Relaxed structures: amorphous Ga15Si13Te72

A learned potential made each cell by melting and quenching, and DFT then relaxed it at 0 K.

A cell of the glass, with its volume free (Ga14Si13Te70), relaxed in r2SCAN+rVV10:
97
Lattice="15.0369 0 0 0 15.0369 0 0 0 15.0369" pbc="T T T"
Ga 11.833 8.67 0.177
Te 0.958 0.708 0.457
Te 5.545 9.135 0.546
Te 4.302 12.82 0.484
Te 10.963 4.589 0.595
Te 5.125 6.379 0.723
Si 8.035 8.519 0.738
Te 9.814 10.344 0.713
Te 5.238 1.528 0.894
Te 2.162 4.003 0.977
Si 14.436 6.424 1.164
Te 1.354 8.084 1.324
Te 13.247 14.501 1.343
Ga 3.255 14.993 1.612
Te 10.404 14.071 1.728
Si 2.926 6.221 1.949
Te 14.843 4.251 2.362
Te 12.433 7.305 2.361
Te 1.288 12.035 2.595
Te 9.422 1.872 2.729
Te 8.259 7.303 3.025
Te 13.689 11.229 3.136
Te 7.292 12.198 3.194
Te 7.884 4.241 3.383
Te 14.017 0.523 3.78
Si 9.716 12.801 3.781
Te 10.821 10.487 4.067
Si 0.803 13.803 4.275
Te 4.151 3.605 4.377
Te 3.142 14.835 4.41
Te 2.784 6.037 4.519
Te 5.154 8.342 4.532
Te 7.607 9.766 4.57
Si 9.199 1.261 5.196
Te 3.606 10.417 5.439
Si 14.207 10.783 5.589
Ga 8.843 4.862 5.753
Te 9.928 7.256 5.835
Te 6.797 0.815 5.854
Ga 2.535 2.068 5.869
Te 10.278 14.086 5.857
Te 0.078 2.832 5.969
Te 0.612 8.654 5.951
Te 13.696 6.726 6.372
Ga 5.673 3.025 6.553
Te 0.534 12.724 6.559
Te 10.368 2.967 6.651
Te 11.923 10.807 6.69
Te 6.648 5.31 7.226
Ga 4.273 10.315 7.963
Ga 14.205 1.917 8.197
Te 3.866 2.05 8.263
Te 7.954 10.054 8.337
Te 5.766 12.458 8.411
Te 2.186 6.12 8.554
Te 10.127 7.997 8.563
Te 12.079 0.452 8.766
Ga 14.567 6.25 8.787
Te 1.788 10.173 9.089
Te 5.24 8.383 9.45
Ga 7.596 4.479 9.546
Te 13.432 4.039 9.631
Te 0.888 0.475 9.71
Te 8.129 1.948 9.896
Ga 3.319 4.145 9.975
Te 9.876 5.63 10.028
Te 13.601 11.82 9.976
Te 9.506 13.221 9.967
Si 2.851 8.046 10.157
Si 13.749 14.317 10.236
Te 13.678 8.109 10.34
Si 8.411 11.037 10.656
Ga 5.001 12.499 10.948
Te 5.551 5.268 11.065
Te 2.418 11.919 11.139
Ga 0.051 2.673 11.183
Si 11.387 12.075 11.198
Te 10.409 9.799 11.65
Te 10.762 2.17 11.793
Te 4.438 14.998 11.914
Ga 6.707 1.439 12.014
Te 2.193 3.523 12.197
Te 6.605 11.01 12.37
Te 2.487 7.897 12.597
Ga 14.883 7.987 12.634
Si 13.707 14.517 12.573
Te 13.411 1.937 13.15
Te 5.72 3.567 13.245
Te 11.699 13.281 13.396
Te 0.924 13.742 13.539
Te 11.01 6.542 13.645
Te 7.913 14.686 13.55
Te 8.198 7.132 13.705
Te 14.107 5.733 13.775
Te 13.847 9.91 14.12
Te 9.551 2.607 14.264
Si 5.515 14.662 14.285

A cell of the glass, with its volume free (Ga16Si13Te74), relaxed in r2SCAN+rVV10:
103
Lattice="15.2549 0 0 0 15.2549 0 0 0 15.2549" pbc="T T T"
Te 0.091 13.765 0.01
Ga 13.279 6.666 0.362
Te 1.976 7.718 0.383
Ga 12.927 12.98 0.435
Si 3.399 9.693 0.969
Te 5.718 8.704 1.238
Te 9.017 11.024 1.216
Si 11.118 2.642 1.266
Te 8.33 5.547 1.354
Te 13.583 2.135 1.581
Te 4.202 0.324 1.683
Ga 4.779 12.984 1.727
Te 9.424 0.901 2.008
Te 2.649 4.068 1.997
Te 5.496 4.428 2.059
Te 10.813 4.882 2.44
Te 2.823 11.473 2.64
Te 14.655 10.166 2.741
Te 14.129 6.106 2.803
Te 1.584 0.161 2.968
Te 12.469 13.051 3.123
Ga 5.115 6.867 3.175
Ga 10.725 11.084 3.208
Te 7.213 10.775 3.401
Te 10.945 8.517 3.531
Te 6.514 13.403 3.642
Si 13.42 8.279 3.84
Si 2.347 2.4 3.86
Te 2.642 7.566 3.872
Ga 10.795 14.988 3.862
Te 12.453 1.566 5.043
Te 7.01 7.283 4.96
Te 14.695 15.1 5.213
Te 4.469 2.002 5.272
Te 8.203 3.161 5.263
Te 0.763 3.698 5.273
Te 9.468 11.501 5.553
Te 0.221 10.675 5.672
Te 9.225 14.191 5.854
Si 14.088 8.566 6.103
Si 6.858 5.082 6.186
Te 4.362 4.566 6.325
Te 11.589 5.06 6.319
Te 4.921 10.257 6.415
Te 3.711 12.865 6.441
Te 3.028 8.049 6.518
Si 0.475 1.661 6.69
Si 9.634 3.851 7.288
Te 0.019 6.677 7.329
Te 2.701 0.642 7.425
Ga 12.286 1.157 7.718
Te 12.24 9.008 7.758
Te 12.574 13.711 7.816
Ga 12.777 6.426 8.28
Te 7.961 5.392 8.436
Te 14.351 2.505 8.579
Te 0.699 10.57 8.6
Ga 2.658 12.342 8.731
Te 6.025 0.304 8.756
Te 10.054 1.884 8.807
Si 5.625 9.74 8.885
Te 8.149 9.847 8.885
Te 7.094 13.009 8.884
Ga 14.563 12.726 9.262
Te 4.727 7.509 9.562
Te 1.345 14.43 9.67
Te 10.775 13.635 10.074
Te 4.874 11.73 10.335
Te 12.353 5.23 10.571
Te 4.763 3.297 10.744
Te 1.241 5.098 10.708
Si 5.583 0.93 11.131
Te 10.986 8.98 11.139
Si 8.756 10.088 11.346
Te 1.748 2.442 11.581
Te 14.032 12.196 11.836
Si 14.379 5.858 11.946
Ga 12.605 14.42 11.885
Te 3.045 9.71 12.029
Te 8.416 5.429 12.103
Ga 5.145 7.99 12.123
Te 14.597 8.362 12.078
Te 14.025 1.488 12.188
Te 7.737 0.896 12.414
Te 3.783 14.929 12.414
Ga 11.659 11.061 12.509
Te 9.289 12.337 12.484
Ga 6.113 4.419 12.799
Te 7.206 9.213 13.089
Te 4.387 6.095 13.683
Te 10.559 3.015 14.084
Te 14.447 4.816 14.216
Te 3.297 11.391 14.226
Si 9.568 5.289 14.343
Te 11.464 14.727 14.28
Te 11.057 7.301 14.402
Ga 4.114 1.251 14.465
Te 6.584 2.351 14.475
Te 2.178 2.967 14.453
Ga 13.928 0.642 14.704
Te 5.933 12.249 14.764
Te 14.796 9.008 14.907
Te 12.02 10.614 15.11

A cell of the glass, with its volume free (Ga14Si13Te70), relaxed in r2SCAN+rVV10:
97
Lattice="14.9708 0 0 0 14.9708 0 0 0 14.9708" pbc="T T T"
Si 7.151 8.495 0.297
Te 12.168 3.225 0.446
Te 3.623 1.264 0.708
Te 0.65 6.006 0.909
Te 3.675 5.965 1.114
Te 13.149 9.206 1.234
Si 8.057 12.158 1.156
Si 0.589 8.492 1.492
Te 10.36 11.419 1.819
Te 6.358 10.392 1.855
Te 14.158 12.589 1.919
Te 12.41 6.629 1.962
Te 7.447 14.502 1.987
Te 7.615 4.243 2.097
Te 6.327 6.712 2.063
Te 1.06 1.473 2.212
Te 3.509 13.118 2.942
Te 11.248 3.179 3.129
Ga 1.079 13.935 3.217
Te 10.132 7.443 3.38
Si 9.553 4.987 3.529
Te 0.773 8.788 3.994
Te 4.841 1.841 4.184
Ga 2.352 2.399 4.348
Ga 10.696 11.957 4.349
Te 1.83 4.973 4.446
Te 3.477 8.763 4.412
Te 13.357 11.685 4.434
Ga 3.691 11.343 4.752
Te 9.311 14.154 4.769
Te 14.209 4.996 5.396
Te 6.341 11.139 5.442
Te 14.966 14.036 5.69
Si 9.012 4.903 5.774
Te 7.404 6.879 5.846
Te 4.843 5.65 5.961
Te 9.946 10.023 6.091
Te 8.162 2.624 6.164
Ga 5.6 3.104 6.306
Te 12.671 9.191 6.529
Te 1.461 1.432 6.662
Te 11.083 5.642 7.015
Te 2.227 11.842 7.034
Ga 14.403 3.038 7.129
Te 12.04 1.72 7.298
Si 6.158 12.629 7.406
Te 8.453 13.98 7.439
Te 4.107 14.066 7.459
Te 3.763 9.534 7.905
Te 2.756 5.693 8.172
Te 0.935 8.984 8.207
Ga 9.803 11.734 8.153
Te 12.337 12.496 8.307
Te 4.953 2.247 8.699
Ga 10.982 3.73 8.761
Te 12.971 8.41 9.197
Ga 12.366 0.012 9.303
Te 0.119 4.34 9.455
Si 4.494 4.536 9.596
Si 6.367 11.894 9.64
Te 6.27 6.287 9.704
Te 8.834 2.92 9.986
Te 8.419 10.507 9.992
Te 14.826 0.281 10.088
Ga 13.111 10.821 10.33
Te 4.272 10.712 10.433
Te 9.793 7.018 10.528
Te 6.491 14.203 10.742
Te 12.501 3.692 10.921
Si 8.189 5.167 10.943
Te 0.559 11.489 11.014
Te 10.472 14.679 11.081
Ga 1.197 2.58 11.287
Te 3.232 0.818 11.421
Si 14.467 13.553 11.946
Te 3.541 4.21 11.967
Te 2.475 6.827 12.028
Ga 11.571 5.96 12.077
Te 13.482 7.636 12.499
Te 11.657 10.937 12.517
Si 12.135 13.365 12.53
Ga 0.285 5.893 13.242
Te 5.846 8.533 13.176
Si 6.269 13.56 13.173
Te 10.758 1.764 13.419
Te 7.735 4.717 13.385
Te 0.057 3.298 13.497
Te 8.262 12.114 13.606
Si 2.823 14.803 13.714
Te 4.048 12.559 13.759
Te 0.36 14.454 14.168
Ga 3.599 7.865 14.272
Te 6.555 0.755 14.495
Te 10.18 5.716 14.506
Te 9.53 8.525 14.477
Te 11.653 14.459 14.761
Te 2.023 9.836 14.954

A cell of the glass, with its volume free (Ga16Si13Te74), relaxed in r2SCAN+rVV10:
103
Lattice="15.2724 0 0 0 15.2724 0 0 0 15.2724" pbc="T T T"
Te 3.814 15.018 0.02
Ga 8.392 1.02 0.103
Te 3.106 3.973 0.229
Ga 14.049 15.023 0.324
Si 6.528 9.234 0.45
Te 1.07 12.013 0.457
Te 10.187 12.995 0.649
Te 5.234 7.074 0.676
Te 5.506 11.485 0.733
Te 6.829 2.99 0.861
Te 12.76 8.667 0.916
Te 13.303 12.514 0.983
Te 13.21 4.644 1.199
Ga 4.445 1.912 1.302
Ga 2.169 14.08 1.841
Te 9.891 0.177 2.033
Te 1.816 9.907 2.002
Te 8.396 8.935 2.22
Te 0.325 0.666 2.311
Te 2.013 4.85 2.633
Ga 9.425 11.39 2.611
Ga 4.006 11.044 2.905
Te 10.024 3.488 3.283
Te 14.94 7.362 3.251
Ga 7.454 3.24 3.43
Si 13.224 5.539 3.578
Si 13.093 12.539 3.645
Te 4.002 1.782 3.917
Te 11.602 10.491 3.917
Te 3.589 13.445 3.889
Te 7.604 12.575 4.079
Si 3.954 4.316 4.187
Te 6.201 5.409 4.171
Ga 7.111 10.018 4.438
Te 11.239 6.676 4.619
Te 0.049 12.161 4.644
Te 6.943 1.053 4.741
Te 4.676 9.294 4.698
Te 12.257 14.64 4.668
Ga 14.935 14.768 4.656
Te 14.095 3.484 4.796
Si 10.163 3.374 5.822
Te 15.088 8.291 5.852
Te 2.489 4.979 6.133
Te 8.601 8.992 6.309
Te 0.996 0.823 6.441
Te 9.306 1.064 6.386
Ga 10.638 10.55 6.415
Si 12.384 3.4 6.701
Ga 12.825 7.128 6.658
Te 8.874 5.176 7.064
Te 6.606 13.159 7.074
Te 2.78 12.141 7.24
Te 12.528 1.159 7.93
Te 12.671 9.512 7.914
Te 10.693 12.622 8.069
Te 5.56 2.555 8.2
Si 3.705 4.213 8.228
Ga 1.34 14.273 8.244
Te 12.934 5.202 8.376
Te 4.426 6.578 8.458
Te 1.716 9.998 8.655
Si 8.391 13.345 8.901
Te 5.085 12.037 9.214
Te 1.611 3.21 9.359
Te 14.516 13.211 9.392
Te 9.56 4.021 9.466
Te 8.077 8.128 9.596
Te 8.667 0.43 9.712
Ga 7.04 3.866 9.914
Te 10.661 10.141 9.883
Te 2.593 0.101 10.313
Te 0.589 6.898 10.349
Si 0.822 11.587 10.408
Te 13.483 2.209 10.462
Te 6.179 6.341 10.651
Te 7.638 11.942 10.812
Te 10.424 7.333 11.228
Si 1.489 4.76 11.37
Te 2.966 12.797 11.392
Te 14.79 10.305 12.118
Te 11.536 13.529 12.116
Ga 9.414 14.997 12.114
Ga 13.139 0.297 12.241
Te 5.659 0.552 12.166
Te 3.637 9.187 12.175
Te 3.809 4.856 12.341
Si 1.232 8.427 12.302
Te 6.943 2.988 12.489
Te 12.962 6.508 12.724
Te 15.027 3.689 12.946
Te 9.738 2.197 13.313
Te 7.377 9.305 13.299
Te 0.125 14.549 13.325
Si 9.62 8.173 13.552
Te 7.384 14.331 13.817
Ga 3.652 7.17 13.859
Te 1.569 1.784 14.092
Te 11.195 10.008 14.277
Te 12.495 1.6 14.469
Te 1.075 7.18 14.46
Te 9.612 6.175 15.083
Si 12.149 6.477 15.074

A cell of the glass, with its volume free (Ga14Si13Te70), relaxed in r2SCAN+rVV10:
97
Lattice="15.0907 0 0 0 15.0907 0 0 0 15.0907" pbc="T T T"
Te 13.451 10.209 0.123
Te 13.023 14.775 0.103
Te 1.733 13.324 0.535
Ga 12.07 12.342 0.718
Te 3.432 1.918 0.835
Te 5.653 7.942 1.019
Te 8.411 10.753 0.961
Si 4.952 3.92 1.38
Te 9.77 8.397 1.501
Te 0.149 4.387 1.732
Te 7.335 3.038 1.882
Te 1.65 8.846 2
Si 5.946 14.049 1.99
Te 5.041 11.684 2.093
Te 11.097 2.721 2.192
Si 14.296 9.504 2.382
Te 14.565 0.375 2.498
Si 13.538 2.716 2.625
Te 12.931 7.26 2.852
Te 4.314 0.6 3.09
Te 11.573 12.808 3.206
Te 8.124 14.428 3.155
Te 3.77 5.005 3.252
Ga 9.065 11.993 3.29
Ga 5.454 6.977 3.485
Si 14.551 5.524 3.879
Ga 9.217 8.217 4.132
Te 3.005 12.29 4.066
Si 2.502 9.785 4.201
Te 13.752 11.028 4.324
Te 7.68 6.075 4.512
Te 1.504 1.594 4.718
Te 13.209 3.682 4.946
Te 8.183 10.404 5.082
Te 4.508 8.694 5.217
Te 11.503 7.513 5.32
Te 1.164 6.317 5.603
Te 0.596 9.366 5.782
Te 5.271 2.993 6.128
Ga 0.293 0.129 6.5
Te 9.829 2.961 6.472
Te 1.339 3.576 6.682
Te 5.341 13.649 6.684
Te 1.494 13.044 6.814
Te 11.843 12.939 6.86
Te 8.055 13.798 7.225
Ga 7.546 3.288 7.527
Ga 4.95 0.848 7.76
Te 7.15 5.993 7.901
Te 9.95 7.022 7.939
Te 13.526 1.134 7.998
Te 4.258 4.959 8.054
Te 13.374 5.087 8.086
Te 11.651 10.496 8.09
Ga 10.875 4.446 8.348
Te 6.798 9.738 8.505
Si 12.993 13.913 8.88
Te 2.633 1.269 9.005
Ga 7.996 12.096 9.177
Te 0.351 8.808 9.468
Te 0.048 12.729 9.525
Te 6.741 1.742 9.583
Te 3.069 10.994 9.798
Ga 8.704 8.371 9.947
Si 10.249 11.585 9.902
Ga 4.408 3.021 9.951
Si 5.015 9.535 10.372
Si 13.603 5.672 10.479
Te 10.381 3.262 10.597
Te 4.207 7.08 10.592
Te 7.545 6.19 10.754
Te 13.107 8.127 10.806
Te 11.292 13.791 10.763
Si 1.72 7.471 11.11
Te 0.889 5.086 11.198
Te 6.65 12.828 11.322
Te 3.145 14.61 11.486
Te 9.982 9.817 11.68
Si 12.032 4.62 11.879
Ga 1.87 10.838 12.232
Te 14.488 11.907 12.249
Te 0.95 0.947 12.447
Te 4.031 3.139 12.542
Te 6.151 10.375 12.486
Te 6.804 3.412 13.045
Te 11.01 6.585 13.156
Te 1.811 8.506 13.375
Te 13.218 3.209 13.565
Te 3.426 12.431 13.687
Te 9.511 0.943 13.772
Ga 0.037 14.001 13.777
Te 9.886 12.35 14.364
Te 9.244 5.041 14.616
Te 5.093 5.72 14.559
Te 6.057 14.573 14.616
Ga 10.913 2.943 14.721
Si 7.371 1.627 14.845

A cell of the glass, with its volume free (Ga16Si13Te74), relaxed in r2SCAN+rVV10:
103
Lattice="15.2724 0 0 0 15.2724 0 0 0 15.2724" pbc="T T T"
Ga 4.497 3.944 0.175
Te 14.823 8.959 0.524
Te 8.036 11.591 0.492
Te 4.958 15.164 0.585
Te 3.015 1.87 0.728
Te 9.122 0.091 1.004
Te 1.044 5.174 1.216
Si 6.922 1.298 1.459
Te 12.015 5.692 1.525
Te 0.289 14.488 1.634
Te 10.382 2.558 1.656
Te 12.781 14.493 1.693
Si 12.817 1.747 1.841
Te 10.874 8.872 1.768
Ga 14.37 6.782 2.015
Te 3.093 11.641 2.073
Si 6.73 6.796 2.237
Te 10.327 11.492 2.389
Te 4.828 5.046 2.602
Te 5.959 9.098 2.778
Si 2.41 5.79 3.187
Te 2.145 8.236 3.629
Te 0.886 12.63 3.61
Te 8.547 5.795 3.729
Te 6.98 2.034 3.87
Te 0.961 2.18 4.003
Te 13.496 2.751 4.047
Te 7.07 12.999 4.04
Ga 4.383 12.551 4.086
Te 14.524 7.343 4.602
Ga 4.478 8.601 4.885
Te 3.679 14.928 4.883
Te 10.19 14.911 4.939
Te 12.315 11.102 4.985
Si 6.161 15.196 4.999
Te 8.545 9.429 5.075
Te 11.693 7.022 5.208
Te 2.038 4.345 5.262
Te 14.451 14.494 5.518
Si 7.846 7.038 5.826
Ga 12.084 13.622 6.089
Te 4.411 10.854 6.229
Ga 7.011 11.317 6.219
Te 5.422 6.666 6.349
Ga 10.85 9.368 6.392
Te 14.605 10.334 6.572
Si 6.833 0.31 7.204
Te 11.134 3.351 7.426
Te 9.325 0.318 7.544
Te 5.617 2.505 7.511
Si 11.427 5.877 7.484
Ga 14.812 12.843 7.481
Te 2.006 8.269 7.838
Te 8.948 6.512 8.031
Te 1.89 1.652 8.06
Te 14.46 2.35 8.06
Te 1.927 12.983 8.346
Te 7.832 12.011 8.558
Te 5.781 13.844 8.734
Ga 13.481 9.039 8.751
Te 12.512 13.375 8.814
Te 13.45 6.421 8.851
Te 11.016 9.846 8.911
Ga 1.86 10.564 9.149
Te 3.755 5.047 9.519
Ga 13.754 0.335 9.563
Ga 10.226 3.022 9.9
Si 3.176 7.461 9.881
Ga 6.371 2.813 9.965
Te 5.417 8.486 10.316
Te 8.373 1.295 10.466
Si 1.748 1.601 10.562
Te 4.119 10.914 10.644
Te 15.064 9.892 10.79
Te 6.893 5.158 11.028
Te 12.269 1.809 11.237
Te 9.729 5.176 11.386
Te 0.325 14.984 11.418
Te 4.192 1.846 11.679
Te 0.709 3.667 11.67
Si 3.144 4.18 11.835
Te 1.521 7.756 11.909
Te 9.396 13.622 12.038
Te 8.623 9.572 12.297
Ga 2.98 9.876 12.806
Te 13.681 5.965 13
Te 3.2 13.488 13.011
Te 11.686 7.87 13.064
Te 11.41 15.223 13.146
Te 6.932 14.776 13.377
Te 3.951 5.78 13.571
Te 5.778 12.225 13.633
Ga 9.736 11.513 13.663
Te 1.419 11.65 13.943
Te 10.195 3.76 13.951
Te 12.285 11.624 14.15
Ga 7.239 9.174 14.474
Si 12.529 4.498 14.653
Te 4.573 9.334 14.761
Te 13.996 2.434 14.975
Te 6.967 3.197 15.095
Si 12.462 9.29 15.073
Te 7.805 6.766 15.257
